Relaxed structures from a DFT study of antisite disorder in TiSi2 (Cmcm); long-range order parameter 0.50, where 1 is ordered and 0 random

They can include metastable forms, forms that only their symmetry keeps from distorting, and reference structures, such as a clean host or a free molecule. Many lattices were held, and may come from another functional. Learned potentials proposed many of the starting structures, and made any amorphous part.

A periodic cell (132 Si and 66 Ti atoms), relaxed in PBEsol with the lattice free:
198
Lattice="1.9138 -6.163 -10.9416 14.737 -0.2084 3.6852 0.1295 -12.8516 7.6518" pbc="T T T"
Ti 1.989 -7.173 -9.896
Si 2.065 -5.167 -8.302
Si 2.046 -9.211 -8.101
Si 11.042 -6.952 -8.051
Si 4.066 -7.298 -8.036
Si 7.21 -7.139 -7.901
Si 5.37 -9.595 -7.542
Si 11.203 -9.343 -6.414
Ti 9.193 -7.651 -6.433
Ti 13.17 -7.352 -6.427
Ti 1.853 -7.131 -6.404
Si 3.841 -5.326 -6.32
Si 5.772 -11.761 -6.204
Si 7.426 -9.596 -6.172
Si 11.111 -5.337 -6.205
Si 3.496 -9.302 -5.945
Ti 5.503 -7.63 -5.786
Si 6.9 -4.968 -5.612
Si 3.464 -11.817 -4.903
Si 2.488 -14.197 -4.703
Si 10.771 -11.295 -4.594
Ti 9.762 -13.859 -4.47
Si 5.692 -13.799 -4.487
Ti 14.841 -11.373 -4.452
Si 9.281 -9.365 -4.498
Si 13.019 -9.425 -4.549
Si 1.515 -9.18 -4.535
Ti 11.247 -7.439 -4.544
Si 14.847 -7.303 -4.508
Si 7.578 -7.008 -4.481
Si 13.081 -5.511 -4.51
Ti 9.228 -5.074 -4.453
Ti 7.769 -11.565 -4.383
Si 3.481 -7.177 -4.319
Si 12.529 -13.144 -4.161
Ti 2.028 -4.972 -4.114
Si 6.187 -9.459 -4.026
Si 5.094 -5.346 -3.927
Ti 4.207 -15.865 -3.754
Si 5.33 -11.591 -3.382
Ti 3.732 -9.556 -3.324
Ti 1.463 -11.178 -2.875
Ti 15.219 -14.135 -2.831
Si 14.844 -9.405 -2.834
Si 11.184 -5.538 -2.752
Si 12.562 -3.426 -2.763
Si 1.767 -15.794 -2.55
Si 9.596 -12.056 -2.607
Si 11.101 -9.49 -2.61
Ti 1.654 -7.558 -2.574
Ti 9.359 -7.536 -2.638
Ti 13.129 -7.495 -2.606
Si 7.84 -13.791 -2.451
Ti 5.847 -7.345 -2.547
Si 7.616 -5.549 -2.527
Si 14.732 -5.271 -2.506
Si 9.2 -3.188 -2.503
Si 5.487 -3.146 -2.544
Si 7.44 -18.002 -2.439
Si 13.106 -15.819 -2.426
Si 8.021 -9.669 -2.385
Si 1.698 -3.018 -2.442
Si 2.992 -13.549 -2.345
Si 4.194 -18.046 -2.166
Si 10.97 -14.183 -2.158
Si 13.459 -12.033 -2.145
Si 16.013 -11.576 -2.142
Si 3.663 -5.847 -2.122
Si 6.138 -15.812 -1.988
Ti 8.93 -16.095 -1.724
Ti 5.43 -13.254 -1.437
Si 3.494 -11.334 -1.278
Ti 5.643 -9.967 -1.317
Si 12.998 -9.666 -1.143
Si 3.839 -8.113 -1.149
Si 14.863 -3.131 -1.013
Si 11.121 -7.108 -0.889
Ti 1.704 -4.996 -0.897
Si 3.636 -3.08 -0.874
Ti 3.914 -15.946 -0.779
Ti 11.267 -11.85 -0.791
Si 1.565 -9.475 -0.806
Si 14.825 -7.043 -0.837
Si 5.827 -5.258 -0.811
Ti 7.926 -11.623 -0.747
Si 7.753 -7.553 -0.671
Ti 9.429 -5.098 -0.741
Ti 12.859 -4.935 -0.678
Si 7.412 -3.334 -0.69
Si 10.932 -3.035 -0.724
Si 1.942 -1.123 -0.696
Si 14.914 -15.79 -0.627
Ti 12.941 -14.191 -0.572
Si 15.159 -13.155 -0.555
Ti 12.993 -17.699 -0.55
Si 2.045 -14.316 -0.255
Si 9.401 -13.78 -0.322
Ti 6.073 -17.796 -0.245
Ti 9.749 -9.316 -0.204
Si 10.992 -15.932 -0.146
Si 8.775 -18.088 0.247
Si 6.072 -15.16 0.335
Si 5.623 -11.697 0.553
Si 3.824 -5.37 0.624
Si 7.318 -9.594 0.748
Ti 12.888 -7.742 0.689
Si 4.075 -9.602 0.762
Ti 2.191 -7.481 0.806
Ti 5.55 -7.478 0.758
Ti 3.812 -1.001 0.9
Si 7.45 -13.356 1.019
Si 2.313 -11.517 1.04
Si 11.91 -10.146 1.008
Ti 8.623 -15.719 1.142
Si 13.107 -12.19 1.147
Si 7.647 -5.908 1.053
Si 14.661 -5.809 1.149
Si 11.244 -5.495 1.081
Si 9.214 -3.216 1.092
Ti 10.874 -1.204 1.121
Ti 2.149 -16.395 1.237
Si 14.46 -9.6 1.192
Ti 2.186 -3.319 1.191
Si 13.013 -3.007 1.153
Ti 7.183 -1.539 1.158
Si 14.931 -18.053 1.306
Si 9.74 -11.608 1.332
Si 5.008 -3.276 1.345
Si 9.868 -7.411 1.429
Si 13.047 -15.928 1.461
Ti 3.88 -13.558 1.514
Ti 11.322 -13.909 1.738
Ti 14.84 -13.958 1.819
Si 2.258 -9.501 2.448
Ti 5.012 -16.087 2.498
Si 5.72 -9.346 2.649
Si 3.774 -6.913 2.634
Si 5.848 -5.589 2.682
Ti 9.42 -5.188 2.826
Si 11.151 -3.159 2.812
Si 12.941 -0.799 2.761
Si 4.616 -11.482 2.857
Ti 7.475 -11.454 2.853
Ti 10.365 -9.509 2.917
Ti 7.846 -7.937 2.851
Si 11.853 -7.336 2.894
Ti 12.962 -5.061 2.898
Si 7.372 -3.549 2.868
Si 10.804 -15.944 3.03
Si 8.997 -13.776 2.992
Si 14.807 -3.21 3.042
Si 14.934 -11.866 3.139
Si 2.67 -15.08 3.189
Si 5.915 -13.634 3.173
Ti 14.502 -7.665 3.16
Ti 14.858 -16.352 3.268
Si 11.274 -11.9 3.319
Si 7.571 -15.869 3.43
Si 2.334 -12.659 3.429
Si 12.871 -9.715 3.366
Ti 1.483 -5.195 3.4
Si 13.206 -14.23 3.779
Ti 2.137 -7.757 4.344
Ti 5.458 -7.593 4.43
Si 3.909 -9.698 4.535
Si 9.702 -7.56 4.52
Si 7.467 -5.975 4.491
Si 11.09 -5.525 4.732
Si 12.98 -3.189 4.719
Si 9.269 -11.811 4.822
Si 7.274 -9.642 4.808
Si 14.955 -5.521 4.757
Ti 10.875 -13.951 4.93
Si 5.687 -11.89 5.041
Ti 14.776 -10.274 4.999
Ti 3.932 -13.969 5.132
Si 1.722 -11.186 5.147
Ti 7.464 -14.082 5.208
Ti 12.403 -7.868 5.171
Ti 15.371 -13.728 5.277
Si 12.824 -12.121 5.28
Si 10.751 -9.81 5.317
Si 14.83 -7.519 6.045
Si 12.732 -9.96 6.593
Si 3.786 -11.803 6.658
Ti 5.396 -9.661 6.702
Ti 13.016 -14.278 6.753
Ti 7.486 -11.607 6.834
Si 5.775 -13.704 6.923
Si 9.164 -13.58 6.995
Si 14.669 -12.081 7.015
Si 0.453 -11.799 7.047
Ti 10.818 -11.659 7.063
Si 9.075 -9.76 7.098
Si 15.008 -9.817 7.708
Si 12.854 -12.175 8.558
Ti 15.081 -13.947 8.841
Si 8.947 -11.851 8.918

A periodic cell (132 Si and 66 Ti atoms), relaxed in PBEsol with the lattice free:
198
Lattice="-9.5948 5.9959 7.4568 4.0145 12.1092 -3.6436 -11.5781 -0.1703 -11.1086" pbc="T T T"
Si -7.666 11.346 -14.334
Ti -7.605 12.741 -12.076
Si -9.797 7.112 -11.867
Si -9.578 10.844 -11.881
Si -5.432 11.303 -11.88
Si -7.848 8.8 -11.781
Ti -11.443 13.038 -11.605
Ti -9.697 4.774 -10.645
Si -7.709 6.645 -10.405
Si -5.837 9.287 -10.323
Si -9.239 13.156 -10.164
Si -11.517 2.674 -10.108
Ti -11.596 10.472 -9.963
Si -13.411 12.617 -10.026
Si -5.839 12.821 -9.996
Ti -11.533 7.103 -9.857
Si -9.656 8.811 -9.903
Ti -7.913 10.695 -9.884
Ti -3.733 11.118 -9.902
Si -5.731 7.223 -8.833
Si -11.226 12.811 -8.783
Si -7.744 4.795 -8.659
Si -11.456 4.615 -8.563
Si -13.806 6.794 -8.593
Si -9.393 6.706 -8.509
Si -3.567 8.919 -8.529
Ti -13.418 2.771 -8.414
Si -7.689 8.616 -8.437
Ti -12.999 14.708 -8.369
Ti -15.153 12.966 -8.332
Si -9.569 2.885 -8.229
Si -5.747 11.081 -8.153
Ti -7.688 12.905 -8.174
Si -15.13 8.845 -8.079
Si -9.623 11.116 -8.035
Si -13.181 11.162 -7.989
Si -11.667 8.879 -7.884
Ti -5.914 5.422 -6.984
Si -11.308 6.587 -6.953
Ti -13.375 4.996 -6.784
Ti -0.015 11.131 -6.754
Si -3.842 7.033 -6.661
Si -1.618 9.005 -6.667
Ti -3.472 11.054 -6.665
Si -15.566 6.692 -6.603
Ti -11.373 2.935 -6.512
Si -15.217 3.123 -6.526
Ti -8.963 5.152 -6.495
Si -5.246 9.108 -6.515
Si -5.67 12.93 -6.487
Ti -9.705 13.348 -6.549
Ti -7.534 10.204 -6.381
Ti -15.211 10.939 -6.409
Si -1.784 13.029 -6.404
Si -16.97 13.086 -6.407
Si -7.094 3.176 -6.258
Si -7.6 7.412 -6.261
Si -13.504 9.104 -6.296
Si -9.829 9.284 -6.337
Ti -15.64 15.445 -6.272
Si -11.426 11.349 -6.225
Si -13.687 13.557 -6.231
Si -11.548 15.069 -6.159
Ti -1.831 6.896 -4.976
Ti -9.368 2.884 -4.892
Si -4.137 5.343 -4.856
Si -3.338 9.028 -4.887
Si -7.735 0.944 -4.789
Si -13.73 7.022 -4.842
Si -18.885 8.531 -4.757
Si -17.139 11.095 -4.77
Si -13.063 3.236 -4.667
Ti -11.63 5.401 -4.732
Ti -11.62 8.697 -4.665
Si -15.541 9.129 -4.701
Si -5.591 10.961 -4.698
Ti -15.208 4.795 -4.622
Si -9.579 6.939 -4.621
Ti -0.026 9.236 -4.638
Si 1.87 10.941 -4.573
Si -13.264 11.086 -4.634
Si -9.499 11.098 -4.587
Si -1.739 11.305 -4.531
Si -5.581 14.926 -4.504
Si -18.46 4.918 -4.406
Si -5.997 6.806 -4.371
Ti -16.82 7.004 -4.398
Ti -7.435 12.847 -4.445
Ti -3.921 12.92 -4.412
Ti -15.299 13.118 -4.359
Ti -11.264 13.122 -4.372
Si -9.176 14.818 -4.444
Si -7.584 4.785 -4.338
Ti -13.304 15.147 -4.199
Si -5.602 3.126 -4.113
Si -7.727 8.567 -4.091
Si -2.047 5.114 -3.085
Si -17.23 9.165 -3.008
Ti -7.78 2.581 -2.854
Ti -3.958 7.234 -2.904
Si 0.07 7.206 -2.935
Si -5.333 9.31 -2.891
Ti -11.31 2.872 -2.81
Si -13.378 8.835 -2.753
Si -1.836 8.994 -2.769
Si -13.215 12.862 -2.755
Ti -9.634 4.909 -2.663
Si -14.973 6.6 -2.655
Ti -19.094 7.062 -2.699
Ti 2.16 8.918 -2.743
Ti -15.131 10.939 -2.7
Ti -11.597 10.85 -2.681
Si -9.367 12.632 -2.662
Si -11.12 15.052 -2.676
Si -11.568 6.81 -2.625
Ti -7.533 10.568 -2.583
Si -3.482 11.168 -2.615
Si -5.706 12.667 -2.619
Ti -1.768 13.247 -2.601
Si -7.403 14.833 -2.641
Si -3.816 14.894 -2.641
Ti -9.151 16.736 -2.587
Si -3.791 3.108 -2.468
Ti -13.347 4.704 -2.454
Si -7.959 6.696 -2.535
Si -9.859 8.993 -2.493
Si 1.848 12.892 -2.535
Ti -17.015 4.979 -2.378
Ti -5.933 4.968 -2.353
Ti 0.059 10.921 -2.423
Si -16.999 7.348 -1.324
Si -3.672 5.136 -1.195
Si -0.125 5.302 -1.104
Ti -1.937 6.992 -1.14
Si -11.29 17.077 -1.083
Si -5.96 2.76 -0.965
Si -7.763 8.529 -0.964
Si -15.189 9 -1.036
Ti -3.79 0.993 -0.936
Si -5.826 7.036 -0.918
Si -0.069 8.868 -0.918
Si -5.411 10.909 -0.884
Si -9.62 11.063 -0.878
Ti -11.281 13.028 -0.884
Si -7.936 4.921 -0.784
Si -11.464 5.053 -0.821
Si -1.826 11.306 -0.794
Ti -7.47 12.87 -0.795
Ti -3.898 13.068 -0.769
Si -9.173 14.909 -0.765
Si -1.842 2.706 -0.745
Ti -13.342 7.019 -0.651
Si -11.791 9.005 -0.705
Si -13.269 11.109 -0.742
Si -5.655 15.041 -0.662
Si -1.802 15.091 -0.747
Si -15.217 4.977 -0.574
Ti -9.868 7.115 -0.637
Si -3.896 8.671 -0.617
Si -7.331 16.982 -0.544
Si -7.588 10.561 0.433
Ti -1.813 4.844 0.747
Si -3.973 6.624 0.766
Ti -6.079 4.85 0.9
Si -15.514 6.946 0.865
Si -1.925 8.83 0.883
Si -9.705 9.182 0.9
Si -3.845 2.899 0.987
Si -7.86 6.813 1.012
Ti -9.687 4.721 1.07
Ti -3.58 10.733 1.077
Si -9.294 13.134 1.1
Si -3.517 15.127 1.065
Si -11.569 6.683 1.174
Ti -13.947 9.119 1.197
Si -5.662 12.968 1.153
Si -11.674 10.547 1.349
Ti -7.43 14.919 1.289
Si -5.738 9.201 1.538
Si -13.678 6.859 2.483
Si -5.796 6.886 2.531
Ti -3.923 4.944 2.635
Ti -9.763 7.297 2.787
Si -9.293 11.388 2.806
Si -5.426 14.932 2.776
Si -7.995 5.186 2.881
Si -11.971 8.598 2.965
Si -8.133 9.237 2.987
Si -5.534 11.302 2.993
Si -7.448 12.939 3.032
Ti -5.825 8.929 4.255
Ti -5.939 5.075 4.389
Si -7.659 7.088 4.428
Si -11.515 6.642 4.743
Si -10.003 9.301 4.662
Si -7.734 10.676 5.137
Ti -9.261 5.12 5.195
Si -9.318 7.403 6.341

A periodic cell (132 Si and 66 Ti atoms), relaxed in PBEsol with the lattice free:
198
Lattice="10.8702 0.1529 7.5046 -3.7595 -12.3112 3.6458 9.3067 -6.3451 -11.7705" pbc="T T T"
Ti 7.624 -7.634 -8.938
Si 9.504 -9.342 -8.826
Si 7.959 -11.656 -8.626
Si 10.684 -7.234 -8.647
Si 5.982 -13.054 -8.177
Ti 12.979 -7.322 -7.256
Si 5.823 -7.183 -7.104
Si 5.417 -15.521 -7.001
Si 7.195 -9.207 -6.983
Si 7.135 -17.995 -6.859
Si 7.732 -14.089 -6.94
Si 11.161 -5.461 -6.891
Si 8.648 -6.905 -6.802
Ti 6.893 -4.799 -6.809
Si 9.166 -10.75 -6.712
Si 11.09 -13.428 -6.58
Si 10.989 -8.835 -6.459
Si 4.995 -11.259 -6.352
Ti 9.233 -17.423 -5.432
Ti 15.08 -7.431 -5.438
Si 3.622 -15.528 -5.317
Si 8.972 -12.737 -5.294
Ti 11.292 -11.222 -5.296
Si 13.096 -9.239 -5.279
Si 13.106 -5.522 -5.211
Ti 9.134 -5.024 -5.167
Ti 5.384 -17.416 -5.097
Si 7.207 -15.601 -5.117
Si 10.937 -15.446 -5.146
Si 13.084 -13.324 -4.976
Ti 5.513 -9.139 -5.026
Ti 8.867 -8.802 -4.975
Si 7.013 -6.78 -4.855
Si 5.22 -5.004 -4.803
Si 5.004 -13.292 -4.651
Si 7.326 -10.991 -4.616
Si 10.864 -6.934 -4.647
Ti 3.256 -11.421 -4.251
Si 19.459 -7.615 -3.889
Si 11.195 -17.74 -3.635
Si 16.691 -11.402 -3.584
Si 14.885 -9.472 -3.557
Si 9.081 -15.521 -3.518
Ti 12.987 -15.441 -3.525
Ti 10.763 -13.462 -3.517
Si 14.911 -5.618 -3.483
Si 13.037 -11.428 -3.352
Si 9.431 -11.017 -3.368
Ti 11.222 -9.131 -3.383
Ti 13.22 -7.408 -3.381
Si 5.37 -15.386 -3.331
Ti 7.343 -13.463 -3.331
Ti 16.67 -7.64 -3.309
Ti 11.177 -4.694 -3.292
Si 18.304 -5.56 -3.177
Si 5.496 -11.354 -3.11
Si 3.506 -9.058 -3.104
Si 7.223 -8.809 -2.994
Ti 5.092 -6.883 -3.017
Ti 5.201 -3.335 -2.908
Ti 15.171 -13.304 -2.835
Ti 8.966 -6.842 -2.773
Si 7.047 -5.089 -2.821
Si 3.475 -13.429 -2.524
Si 3.276 -5.175 -2.313
Si 11.017 -15.538 -1.764
Si 11.33 -6.842 -1.822
Si 7.267 -15.521 -1.727
Si 12.856 -13.223 -1.727
Si 16.926 -9.657 -1.699
Si 13.146 -9.46 -1.662
Si 9.074 -4.499 -1.651
Si 9.211 -12.936 -1.622
Ti 16.459 -5.08 -1.591
Ti 12.887 -17.284 -1.478
Ti 7.538 -11.051 -1.45
Si 9.388 -9.115 -1.514
Si 14.623 -15.377 -1.391
Ti 11.082 -11.079 -1.416
Ti 5.401 -9.35 -1.359
Si 14.92 -7.184 -1.435
Ti 13.349 -5.086 -1.432
Si 5.588 -13.11 -1.305
Si 15.014 -11.15 -1.257
Ti 16.332 -17.42 -1.189
Si 6.914 -7.101 -1.203
Si 3.359 -15.613 -1.069
Ti 3.459 -11.329 -1.055
Ti 3.205 -7.535 -1.017
Ti 1.045 -5.245 -0.851
Si 7 -3.247 -0.87
Ti 3.213 -3.012 -0.864
Si 1.406 -1.168 -0.9
Si 1.566 -9.606 -0.682
Ti -0.227 -11.549 -0.585
Ti 5.176 -5.12 -0.592
Si 1.86 -13.345 -0.546
Ti 11.081 -13.488 0.043
Ti 10.975 -4.904 0.025
Si 5.384 -15.074 0.248
Ti 7.565 -13.657 0.219
Ti 9.146 -7.161 0.157
Si 9.418 -15.458 0.263
Si 12.882 -15.371 0.271
Si 7.392 -9.186 0.312
Si 5.815 -11.426 0.434
Si 10.972 -9.17 0.398
Si 12.218 -7.097 0.407
Si 9.542 -2.793 0.413
Ti 14.592 -13.326 0.475
Si 9.203 -11.661 0.53
Si 7.411 -5.347 0.505
Si 12.981 -3.214 0.455
Si 14.376 -8.349 0.583
Si 15.001 -4.883 0.605
Ti 13.286 -10.654 0.67
Si 3.755 -9.449 0.731
Si 3.082 -5.539 0.84
Ti 5.473 -7.407 0.918
Si -0.575 -6.345 0.865
Si -0.143 -13.518 0.969
Si 1.521 -3.427 0.977
Si 4.956 -3.026 1.034
Ti 1.68 -7.731 1.188
Si 3.593 -13.47 1.284
Si -0.056 -9.626 1.289
Ti 3.177 -1.345 1.334
Ti 1.845 -11.337 1.367
Si 11.182 -15.377 1.924
Si 9.124 -9.233 2.046
Si 9.314 -4.893 1.956
Si 12.542 -12.948 2.083
Ti 7.288 -3.226 2.081
Si 7.749 -15.25 2.166
Si 12.461 -5.375 2.215
Si 5.471 -5.171 2.196
Ti 10.967 -10.983 2.258
Si 6.059 -13.23 2.444
Si 7.805 -7.011 2.351
Si 14.538 -6.793 2.414
Si 5.485 -0.912 2.419
Ti 9.667 -13.475 2.514
Ti 4.364 -11.211 2.525
Si 6.058 -9.281 2.469
Ti 10.537 -7.155 2.468
Ti 11.33 -3.065 2.489
Si 13.978 -3.29 2.824
Si 1.356 -13.596 2.851
Ti -0.6 -11.628 2.872
Ti 7.734 -11.23 2.871
Si 12.524 -9.072 2.854
Si 3.482 -7.168 2.919
Si -1.967 -9.446 2.983
Si 2.314 -9.452 3.065
Ti 1.541 -5.22 3.125
Si 3.373 -3.259 3.076
Si 0.227 -7.402 3.172
Si 12.667 -14.727 3.844
Ti 5.834 -7.058 3.973
Ti 7.407 -0.993 3.994
Ti 3.767 -13.344 4.077
Si 7.026 -4.777 4.146
Si 9.027 -3.211 4.076
Si 1.584 -11.649 4.158
Si 4.31 -9.117 4.243
Ti 12.666 -6.904 4.214
Si 10.76 -5.141 4.261
Si 7.797 -13.34 4.437
Si 9.769 -11.768 4.44
Si 0.239 -9.518 4.434
Si 7.483 -9.036 4.539
Si 8.911 -6.994 4.522
Si 3.791 -5.303 4.474
Si 5.517 -2.892 4.454
Ti 10.121 -9.245 4.581
Ti 10.41 -0.988 4.636
Si 5.631 -11.399 4.714
Si 12.137 -10.911 4.734
Si 12.264 -3.041 4.87
Si 11.008 -13.677 5.202
Ti 3.225 -10.882 5.86
Si 5.572 -13.55 6
Ti 7.747 -11.045 6.059
Ti 8.796 -5.054 6.063
Si 11.156 -7.454 6.243
Si 10.3 -3.059 6.182
Si 8.503 -0.733 6.24
Ti 5.583 -8.891 6.336
Ti 5.473 -4.962 6.339
Si 7.413 -3.051 6.423
Si 7.181 -6.955 6.531
Si 8.809 -13.256 6.779
Si 9.211 -9.081 7.001
Si 5.274 -11.245 7.387
Si 8.475 -11.428 8.491
Si 6.758 -9.485 8.485
Ti 9.654 -3.724 8.483
Si 8.406 -7.586 8.826
